Relaxed structures: Fm-3m VH2(111) on P4/mbm Nb3Si2(111)

15 cells of VH2(111) on 2 of Nb3Si2(111), with [2-31] along [01-1]; the film is strained by +2.5% and −3.7% in the plane and +0.4% along its normal. The learned potential PET-MAD placed the film on the substrate, for up to three pairs of terminations. DFT then relaxed up to 6 Å on each side of the interface, with the rest of the substrate held and the rest of the film rigid, and the same atoms of each slab alone.

The interface (120 H, 60 Nb, 40 Si and 60 V atoms), relaxed in r2SCAN+rVV10:
280
Lattice="7.5754 0 0 -3.2294 14.8026 0 0 0 38.4" pbc="T T F"
Si 1.17 0.606 7.595
Si 2.639 2.435 7.602
Si -0.445 8.008 7.595
Si 1.024 9.836 7.602
Nb 0.12 2.951 8.204
Si 5.614 4.63 8.195
Nb -1.495 10.352 8.204
Si 3.999 12.031 8.195
Nb 4.874 2.226 8.99
Nb 0.231 5.867 8.988
Nb 3.259 9.628 8.99
Nb -1.383 13.268 8.988
Nb 3.072 4.527 9.071
Nb 5.179 7.138 9.067
Nb 1.458 11.928 9.071
Nb 3.564 14.539 9.067
Si 2.526 7.118 9.361
Si 0.911 14.519 9.361
Nb 2.152 1.315 10.024
Nb 0.537 8.717 10.024
Si 7.088 1.895 10.434
Si 1.025 3.772 10.432
Si 5.474 9.297 10.434
Si -0.59 11.173 10.432
Nb 6.012 4.314 10.862
Nb 4.397 11.715 10.862
Si 3.974 5.95 11.082
Si 2.36 13.351 11.082
Nb 5.063 1.049 11.802
Nb 3.253 3.485 11.793
Nb 1.42 5.931 11.803
Nb -1.346 7.18 11.794
Nb 3.448 8.451 11.802
Nb 1.639 10.887 11.793
Nb -0.194 13.332 11.803
Nb -2.961 14.582 11.794
Si 2.495 1.041 12.525
Si 0.88 8.442 12.525
Nb 0.472 2.67 12.79
Nb -1.143 10.071 12.79
Si 5.451 3.209 13.214
Si -0.607 5.092 13.214
Si 3.837 10.61 13.214
Si -2.222 12.493 13.214
Nb 4.379 5.625 13.655
Nb 2.764 13.026 13.655
Si 2.373 7.24 13.931
Si 0.758 14.642 13.931
Nb 6.21 1.1 14.622
Nb 3.446 2.371 14.622
Nb 1.615 4.801 14.622
Nb -0.216 7.23 14.622
Nb 4.595 8.501 14.622
Nb 1.831 9.772 14.622
Nb 0 12.202 14.622
Nb -1.831 14.632 14.622
Si 0.856 2.361 15.314
Si -0.758 9.762 15.314
Nb 6.426 3.976 15.589
Nb 4.811 11.377 15.589
Si 3.835 4.518 16.021
Si 5.357 6.399 16.021
Si 2.223 11.901 16.033
Si 3.729 13.789 16.031
Nb 1.125 14.307 16.43
Nb 2.755 6.942 16.459
Si 2.352 1.143 16.735
Si 0.754 8.546 16.785
Nb -0.23 1.143 17.409
Nb 4.576 2.402 17.443
Nb 1.82 3.678 17.426
Nb -1.83 8.557 17.421
Nb 0.208 11.056 17.44
Nb -0.004 6.116 17.479
Nb 2.984 9.81 17.472
Nb -1.636 13.516 17.459
Si -0.715 3.638 18.148
Si -2.331 11.053 18.194
Nb 4.829 5.284 18.334
Nb 3.2 12.646 18.396
Si 5.322 0.269 18.757
Si 2.233 5.805 18.823
Si 3.775 7.707 18.816
Si 0.569 13.18 18.803
Nb 2.691 0.832 19.21
Nb 1.18 8.224 19.351
Si 0.727 2.459 19.831
Si -0.823 9.844 19.753
Nb 5.654 2.388 20.12
Nb -0.001 0.056 20.206
Nb 2.986 3.643 20.205
Nb 0.258 5.001 20.277
Nb -1.536 7.343 20.253
Nb 4.143 9.796 20.297
Nb 1.404 11.102 20.337
Nb -1.395 12.406 20.315
Si 5.27 4.823 20.8
Si 3.656 12.399 20.94
Nb 3.31 6.556 21.018
Nb 1.565 13.987 20.993
H 3.892 8.397 21.73
H 1.091 9.024 21.858
H 3.33 0.134 22.024
H 0.395 0.933 21.99
H 0.602 12.022 21.983
H 5.258 2.229 22.091
H 2.549 3.167 22.057
H -0.219 4.272 22.104
H -1.088 7.206 22.138
H -1.748 9.983 22.126
H 1.801 6.098 22.205
H 3.205 10.832 22.154
H -2.001 12.884 22.208
H 4.334 5.426 22.504
H 2.556 14.009 22.645
V 2.069 1.429 22.655
V 6.97 2.445 22.696
V 0.62 7.397 22.74
V -0.003 10.362 22.697
V 4.173 3.625 22.76
V 1.382 4.412 22.837
V 2.676 9.269 22.77
V 4.318 14.143 22.798
V 6.109 5.601 22.924
V 5.344 8.392 22.863
V 4.868 11.282 22.885
V -0.431 13.309 22.908
V 4.759 0.724 23.041
V 2.15 12.178 23.014
H 3.598 1.983 23.432
H 1.018 2.725 23.388
H 5.843 3.839 23.434
H -0.484 8.724 23.397
H -1.606 14.616 23.419
H 6.524 0.828 23.471
H 0.25 5.751 23.466
V 3.143 6.39 23.493
H 4.294 9.679 23.518
H 1.613 10.561 23.489
H -1.022 11.664 23.482
H 2.964 4.626 23.616
H 4.921 6.806 23.629
H 2.146 7.81 23.584
H 3.82 12.581 23.576
H 1.14 13.661 23.611
H 2 1.461 24.574
H 6.835 2.466 24.573
H 0.622 7.429 24.632
H 0.01 10.352 24.611
H 4.103 3.454 24.665
H 1.325 4.388 24.684
H 6.183 5.441 24.722
H 5.496 8.401 24.69
H 2.738 9.381 24.668
H 4.878 11.322 24.7
H -0.597 13.309 24.712
H 4.267 14.283 24.666
H 4.762 0.493 24.804
H 2.149 12.315 24.798
H 3.45 6.403 25.177
V 6.431 0.83 25.311
V 3.63 1.819 25.297
V 0.878 2.75 25.268
V 5.749 3.767 25.28
V 0.273 5.761 25.277
V -0.441 8.729 25.291
V 4.401 9.703 25.316
V 1.649 10.678 25.318
V -1.052 11.664 25.312
V 3.809 12.635 25.347
V -1.676 14.639 25.301
V 2.98 4.68 25.4
V 5.133 6.762 25.394
V 2.265 7.764 25.392
V 1.035 13.64 25.357
H 3.175 0.179 25.945
H 0.481 1.137 25.931
H 5.292 2.131 25.928
H 2.498 3.051 25.93
H -0.19 4.098 25.923
H -0.797 7.082 25.945
H 1.17 9.072 25.938
H -1.522 10.031 25.934
H 3.307 11.005 25.946
H -2.126 12.994 25.939
H 2.707 13.979 25.939
H 4.66 5.064 25.955
H 1.861 6.063 25.976
H 3.959 8.078 25.96
H 0.575 11.992 25.954
H 6.339 0.813 27.141
H 3.598 1.8 27.141
H 0.858 2.787 27.141
H 5.693 3.773 27.141
H 2.952 4.76 27.141
H 0.212 5.747 27.141
H 5.047 6.734 27.141
H 2.307 7.721 27.141
H -0.434 8.708 27.141
H 4.401 9.695 27.141
H 1.661 10.681 27.141
H -1.08 11.668 27.141
H 3.755 12.655 27.141
H 1.015 13.642 27.141
H -1.726 14.629 27.141
V 3.149 0.156 27.747
V 0.409 1.143 27.747
V 5.243 2.13 27.747
V 2.503 3.117 27.747
V -0.237 4.104 27.747
V 4.598 5.091 27.747
V 1.857 6.077 27.747
V -0.883 7.064 27.747
V 3.952 8.051 27.747
V 1.211 9.038 27.747
V -1.529 10.025 27.747
V 3.306 11.012 27.747
V 0.565 11.999 27.747
V -2.175 12.985 27.747
V 2.66 13.972 27.747
H 4.798 0.484 28.367
H 2.058 1.471 28.367
H 6.893 2.458 28.367
H 4.152 3.445 28.367
H 1.412 4.431 28.367
H 6.247 5.418 28.367
H 3.506 6.405 28.367
H 0.766 7.392 28.367
H 5.601 8.379 28.367
H 2.861 9.366 28.367
H 0.12 10.352 28.367
H 4.955 11.339 28.367
H 2.215 12.326 28.367
H -0.526 13.313 28.367
H 4.309 14.3 28.367
H 3.144 0.146 29.569
H 0.403 1.133 29.569
H 5.239 2.119 29.569
H 2.498 3.106 29.569
H -0.242 4.093 29.569
H 4.593 5.08 29.569
H 1.852 6.067 29.569
H -0.888 7.054 29.569
H 3.947 8.04 29.569
H 1.206 9.027 29.569
H -1.534 10.014 29.569
H 3.301 11.001 29.569
H 0.56 11.988 29.569
H -2.18 12.975 29.569
H 2.655 13.962 29.569
V 4.801 0.474 30.116
V 2.061 1.461 30.116
V 6.896 2.448 30.116
V 4.155 3.435 30.116
V 1.415 4.422 30.116
V 6.25 5.409 30.116
V 3.51 6.395 30.116
V 0.769 7.382 30.116
V 5.604 8.369 30.116
V 2.864 9.356 30.116
V 0.123 10.343 30.116
V 4.958 11.33 30.116
V 2.218 12.316 30.116
V -0.523 13.303 30.116
V 4.312 14.29 30.116
H 6.425 0.804 30.904
H 3.685 1.791 30.904
H 0.944 2.778 30.904
H 5.779 3.765 30.904
H 3.039 4.752 30.904
H 0.298 5.738 30.904
H 5.133 6.725 30.904
H 2.393 7.712 30.904
H -0.348 8.699 30.904
H 4.487 9.686 30.904
H 1.747 10.673 30.904
H -0.994 11.659 30.904
H 3.841 12.646 30.904
H 1.101 13.633 30.904
H -1.639 14.62 30.904

The strained slab of Fm-3m VH2(111) alone (120 H and 60 V atoms), relaxed in r2SCAN+rVV10:
180
Lattice="7.5754 0 0 -3.2294 14.8026 0 0 0 22.4" pbc="T T F"
H 3.139 0.018 6.767
H 0.398 1.005 6.767
H 5.233 1.992 6.767
H 2.493 2.978 6.766
H -0.248 3.965 6.766
H 4.587 4.952 6.766
H 1.846 5.939 6.766
H -0.894 6.926 6.766
H 3.941 7.912 6.766
H 1.201 8.899 6.767
H -1.54 9.886 6.767
H 3.296 10.873 6.766
H 0.555 11.86 6.767
H -2.185 12.847 6.767
H 2.65 13.834 6.767
V 4.772 0.346 7.604
V 2.032 1.333 7.604
V 6.867 2.321 7.604
V 4.126 3.307 7.604
V 1.386 4.294 7.604
V 6.221 5.281 7.604
V 3.48 6.267 7.604
V 0.74 7.254 7.604
V 5.575 8.241 7.604
V 2.834 9.228 7.604
V 0.094 10.215 7.604
V 4.929 11.202 7.604
V 2.189 12.188 7.604
V -0.552 13.175 7.604
V 4.283 14.163 7.604
H 6.427 0.675 8.157
H 3.686 1.661 8.157
H 0.946 2.648 8.157
H 5.78 3.635 8.157
H 3.04 4.622 8.157
H 0.3 5.609 8.157
H 5.134 6.596 8.157
H 2.394 7.582 8.157
H -0.346 8.569 8.157
H 4.489 9.556 8.157
H 1.749 10.543 8.157
H -0.992 11.53 8.157
H 3.843 12.517 8.157
H 1.103 13.503 8.157
H -1.637 14.49 8.157
H 4.749 0.345 9.36
H 2.009 1.332 9.36
H 6.844 2.319 9.36
H 4.103 3.306 9.36
H 1.363 4.292 9.36
H 6.198 5.279 9.36
H 3.457 6.266 9.36
H 0.717 7.253 9.36
H 5.552 8.24 9.36
H 2.811 9.226 9.36
H 0.071 10.213 9.36
H 4.906 11.2 9.36
H 2.166 12.187 9.36
H -0.575 13.174 9.36
H 4.26 14.161 9.36
V 6.399 0.673 9.985
V 3.658 1.66 9.985
V 0.918 2.647 9.985
V 5.753 3.634 9.985
V 3.012 4.621 9.985
V 0.272 5.607 9.985
V 5.107 6.594 9.985
V 2.366 7.581 9.985
V -0.374 8.568 9.985
V 4.461 9.555 9.985
V 1.72 10.541 9.985
V -1.02 11.529 9.985
V 3.815 12.515 9.985
V 1.075 13.502 9.985
V -1.666 14.489 9.985
H 3.206 0.016 10.598
H 0.466 1.003 10.598
H 5.301 1.99 10.598
H 2.56 2.977 10.598
H -0.18 3.963 10.598
H 4.655 4.95 10.598
H 1.914 5.937 10.598
H -0.826 6.924 10.598
H 4.009 7.911 10.598
H 1.268 8.898 10.598
H -1.472 9.885 10.598
H 3.363 10.871 10.598
H 0.623 11.858 10.598
H -2.118 12.845 10.598
H 2.717 13.832 10.598
H 6.364 0.675 11.801
H 3.624 1.661 11.801
H 0.883 2.648 11.801
H 5.718 3.635 11.801
H 2.978 4.622 11.801
H 0.237 5.609 11.801
H 5.072 6.596 11.801
H 2.332 7.583 11.801
H -0.409 8.569 11.801
H 4.426 9.556 11.801
H 1.686 10.543 11.801
H -1.054 11.53 11.801
H 3.781 12.517 11.801
H 1.04 13.504 11.801
H -1.7 14.49 11.801
V 3.174 0.018 12.406
V 0.434 1.005 12.406
V 5.269 1.992 12.406
V 2.528 2.978 12.406
V -0.212 3.965 12.406
V 4.623 4.952 12.406
V 1.883 5.939 12.406
V -0.858 6.926 12.406
V 3.977 7.913 12.406
V 1.237 8.9 12.406
V -1.504 9.886 12.406
V 3.331 10.873 12.406
V 0.591 11.86 12.406
V -2.15 12.847 12.406
V 2.685 13.834 12.406
H 4.824 0.346 13.026
H 2.083 1.333 13.026
H 6.918 2.319 13.026
H 4.178 3.306 13.026
H 1.437 4.293 13.026
H 6.272 5.28 13.026
H 3.532 6.267 13.026
H 0.791 7.254 13.026
H 5.626 8.24 13.026
H 2.886 9.227 13.026
H 0.146 10.214 13.026
H 4.981 11.201 13.026
H 2.24 12.188 13.026
H -0.5 13.175 13.026
H 4.335 14.161 13.026
H 3.169 0.007 14.228
H 0.429 0.994 14.228
H 5.264 1.981 14.228
H 2.523 2.968 14.228
H -0.217 3.955 14.228
H 4.618 4.942 14.228
H 1.878 5.928 14.228
H -0.863 6.915 14.228
H 3.972 7.902 14.228
H 1.232 8.889 14.228
H -1.509 9.876 14.228
H 3.326 10.863 14.228
H 0.586 11.849 14.228
H -2.155 12.836 14.228
H 2.68 13.823 14.228
V 4.827 0.336 14.775
V 2.086 1.323 14.775
V 6.921 2.31 14.775
V 4.181 3.296 14.775
V 1.44 4.283 14.775
V 6.275 5.27 14.775
V 3.535 6.257 14.775
V 0.794 7.244 14.775
V 5.63 8.231 14.775
V 2.889 9.218 14.775
V 0.149 10.204 14.775
V 4.984 11.191 14.775
V 2.243 12.178 14.775
V -0.497 13.165 14.775
V 4.338 14.152 14.775
H 6.45 0.666 15.564
H 3.71 1.653 15.564
H 0.97 2.639 15.564
H 5.804 3.626 15.564
H 3.064 4.613 15.564
H 0.324 5.6 15.564
H 5.159 6.587 15.564
H 2.418 7.574 15.564
H -0.322 8.561 15.564
H 4.513 9.547 15.564
H 1.772 10.534 15.564
H -0.968 11.521 15.564
H 3.867 12.508 15.564
H 1.126 13.495 15.564
H -1.614 14.482 15.564

The interface (120 H, 60 Nb, 40 Si and 60 V atoms), relaxed in r2SCAN+rVV10:
280
Lattice="7.5754 0 0 -3.2294 14.8026 0 0 0 38.4" pbc="T T F"
Nb 3.72 0.053 7.632
Nb 2.106 7.454 7.632
Si 1.162 0.592 7.764
Si 2.646 2.441 7.769
Si -0.453 7.993 7.764
Si 1.031 9.842 7.769
Nb 0.099 2.967 8.426
Si 5.621 4.623 8.422
Nb -1.516 10.368 8.426
Si 4.006 12.025 8.422
Nb 4.854 2.162 9.183
Nb 0.288 5.899 9.183
Nb 3.239 9.564 9.183
Nb -1.327 13.301 9.183
Nb 3.08 4.559 9.294
Nb 5.145 7.121 9.293
Nb 1.466 11.96 9.294
Nb 3.53 14.523 9.293
Si 2.535 7.109 9.986
Si 0.921 14.51 9.986
Nb 2.11 1.347 10.246
Nb 0.495 8.748 10.246
Si 7.086 1.897 10.656
Si 1.023 3.773 10.654
Si 5.471 9.298 10.656
Si -0.592 11.174 10.654
Nb 6.02 4.306 11.091
Nb 4.405 11.707 11.091
Si 4.027 5.907 11.359
Si 2.413 13.308 11.359
Nb 3.256 3.473 12.016
Nb -1.335 7.18 12.018
Nb 1.642 10.875 12.016
Nb -2.949 14.581 12.018
Nb 5.087 1.049 12.064
Nb 1.425 5.907 12.064
Nb 3.473 8.45 12.064
Nb -0.19 13.308 12.064
Si 2.489 1.046 12.764
Si 0.874 8.447 12.764
Nb 0.465 2.676 13.021
Nb -1.149 10.077 13.021
Si 5.451 3.209 13.462
Si -0.607 5.092 13.462
Si 3.837 10.61 13.462
Si -2.222 12.493 13.462
Nb 4.379 5.625 13.903
Nb 2.764 13.026 13.903
Si 2.373 7.24 14.179
Si 0.758 14.642 14.179
Nb 6.21 1.1 14.871
Nb 3.446 2.371 14.871
Nb 1.615 4.801 14.871
Nb -0.216 7.23 14.871
Nb 4.595 8.501 14.871
Nb 1.831 9.772 14.871
Nb 0 12.202 14.871
Nb -1.831 14.632 14.871
Si 0.856 2.361 15.562
Si -0.758 9.762 15.562
Nb 6.413 3.979 15.814
Nb 4.809 11.385 15.825
Si 3.829 4.506 16.258
Si 5.352 6.394 16.257
Si 2.223 11.901 16.27
Si 3.727 13.797 16.271
Nb 2.751 6.94 16.711
Nb 1.126 14.321 16.717
Si 2.346 1.151 17.012
Si 0.748 8.546 17.022
Nb 7.325 1.124 17.67
Nb 4.566 2.382 17.725
Nb 1.815 3.703 17.658
Nb 0.021 6.109 17.694
Nb -1.84 8.528 17.654
Nb 2.991 9.77 17.687
Nb 0.212 11.086 17.663
Nb -1.611 13.519 17.701
Si -0.737 3.631 18.332
Si -2.346 11.052 18.352
Nb 4.801 5.265 18.532
Nb 3.178 12.653 18.595
Si 5.297 0.247 19.192
Si 2.248 5.835 19.181
Si 3.752 7.657 19.18
Si 0.587 13.215 19.187
Nb 2.688 0.851 19.525
Nb 1.175 8.264 19.572
Si -0.832 9.853 19.898
Si 0.692 2.47 20.046
Nb 5.671 2.482 20.348
Nb 0.136 5.02 20.356
Nb 4.16 9.87 20.393
Nb -1.512 12.345 20.427
Nb 0.005 0.043 20.458
Nb 2.925 3.648 20.463
Nb -1.542 7.394 20.523
Nb 1.408 11.097 20.456
Si 5.043 4.985 20.982
Si 3.549 12.402 21.09
H 3.705 1.801 21.745
H 2.275 7.466 21.918
H -1.645 14.43 21.861
H 6.531 0.547 22.087
H 5.051 6.776 22.124
H -0.574 8.344 22.054
H 1.169 13.48 22.089
H 0.97 2.624 22.212
H 5.88 3.473 22.227
H 2.922 4.547 22.201
H 0.313 5.475 22.227
H -1.122 11.561 22.201
H 4.301 9.506 22.284
H 1.607 10.504 22.26
V -0.073 10.093 22.636
V 2.08 1.327 22.692
V 4.806 0.373 22.752
V 3.487 6.189 22.831
V 0.698 7.152 22.777
V 2.633 9.089 22.802
V -0.463 13.181 22.819
V 6.935 2.169 22.861
V 4.183 3.295 22.851
V 1.362 4.207 22.938
H 3.746 12.44 22.925
V 4.384 14.03 22.9
V 6.281 5.246 23.002
V 5.429 8.257 22.961
V 4.851 11.135 22.972
V 2.059 12.169 23.016
H 3.153 0.048 23.375
H 1.826 5.89 23.446
H 0.992 8.806 23.395
H 0.496 0.893 23.47
H 5.237 1.958 23.456
H 2.525 2.909 23.477
H -0.283 3.849 23.526
H 4.59 4.931 23.536
H -0.957 6.933 23.531
H 3.782 7.844 23.479
H -1.613 9.854 23.49
H 3.152 10.723 23.521
H 0.394 11.726 23.468
H -2.081 12.763 23.512
H 2.63 13.855 23.472
H 4.78 0.314 24.585
H 2.067 1.29 24.583
H 3.478 6.199 24.641
H 0.725 7.181 24.614
H 2.798 9.149 24.638
H 0.064 10.147 24.579
H 6.89 2.249 24.675
H 4.141 3.255 24.677
H 1.394 4.233 24.717
H 5.543 8.191 24.749
H 4.903 11.145 24.744
H -0.542 13.138 24.655
H 4.29 14.106 24.723
H 6.23 5.222 24.772
H 2.181 12.129 24.78
V 1.163 8.829 25.249
V 0.428 0.948 25.284
V 5.233 1.921 25.261
V 2.494 2.914 25.28
V -0.249 3.9 25.327
V 4.571 4.906 25.307
V 1.832 5.886 25.282
V -0.906 6.885 25.313
V 3.888 7.843 25.31
V -1.557 9.844 25.301
V 3.263 10.79 25.323
V 0.518 11.79 25.28
V -2.181 12.787 25.308
V 2.618 13.806 25.292
V -0.09 14.797 25.256
H 6.34 0.631 25.902
H 3.591 1.61 25.896
H 0.857 2.586 25.908
H 5.669 3.568 25.908
H 2.926 4.567 25.908
H 0.2 5.559 25.914
H 5.016 6.549 25.918
H 2.248 7.526 25.902
H -0.461 8.525 25.903
H 4.371 9.484 25.914
H 1.605 10.464 25.898
H -1.107 11.472 25.908
H 3.73 12.464 25.911
H 0.973 13.453 25.903
H -1.716 14.439 25.904
H 0.416 0.951 27.107
H 5.252 1.938 27.107
H 2.511 2.925 27.107
H -0.229 3.912 27.107
H 4.606 4.899 27.107
H 1.865 5.885 27.107
H -0.875 6.872 27.107
H 3.96 7.859 27.107
H 1.219 8.846 27.107
H -1.521 9.833 27.107
H 3.314 10.82 27.107
H 0.573 11.806 27.107
H -2.167 12.793 27.107
H 2.668 13.78 27.107
H -0.072 14.767 27.107
V 6.347 0.621 27.712
V 3.606 1.608 27.712
V 0.866 2.595 27.712
V 5.701 3.581 27.712
V 2.961 4.568 27.712
V 0.22 5.555 27.712
V 5.055 6.542 27.712
V 2.315 7.529 27.712
V -0.426 8.516 27.712
V 4.409 9.503 27.712
V 1.669 10.489 27.712
V -1.072 11.476 27.712
V 3.763 12.463 27.712
V 1.023 13.45 27.712
V -1.718 14.437 27.712
H 4.698 0.293 28.332
H 1.957 1.28 28.332
H 6.792 2.267 28.332
H 4.052 3.254 28.332
H 1.311 4.241 28.332
H 6.146 5.227 28.332
H 3.406 6.214 28.332
H 0.665 7.201 28.332
H 5.5 8.188 28.332
H 2.76 9.175 28.332
H 0.019 10.162 28.332
H 4.854 11.149 28.332
H 2.114 12.135 28.332
H -0.626 13.122 28.332
H 4.209 14.109 28.332
H 6.352 0.632 29.534
H 3.611 1.618 29.534
H 0.871 2.605 29.534
H 5.706 3.592 29.534
H 2.965 4.579 29.534
H 0.225 5.566 29.534
H 5.06 6.553 29.534
H 2.32 7.54 29.534
H -0.421 8.526 29.534
H 4.414 9.513 29.534
H 1.674 10.5 29.534
H -1.067 11.487 29.534
H 3.768 12.474 29.534
H 1.028 13.461 29.534
H -1.713 14.447 29.534
V 4.694 0.303 30.081
V 1.954 1.29 30.081
V 6.789 2.277 30.081
V 4.048 3.264 30.081
V 1.308 4.25 30.081
V 6.143 5.237 30.081
V 3.403 6.224 30.081
V 0.662 7.211 30.081
V 5.497 8.198 30.081
V 2.757 9.185 30.081
V 0.016 10.171 30.081
V 4.851 11.158 30.081
V 2.111 12.145 30.081
V -0.63 13.132 30.081
V 4.205 14.119 30.081
H 0.33 0.96 30.87
H 5.165 1.947 30.87
H 2.425 2.934 30.87
H -0.316 3.921 30.87
H 4.519 4.907 30.87
H 1.779 5.894 30.87
H -0.962 6.881 30.87
H 3.873 7.868 30.87
H 1.133 8.855 30.87
H -1.607 9.842 30.87
H 3.228 10.828 30.87
H 0.487 11.815 30.87
H -2.253 12.802 30.87
H 2.582 13.789 30.87
H -0.159 14.776 30.87
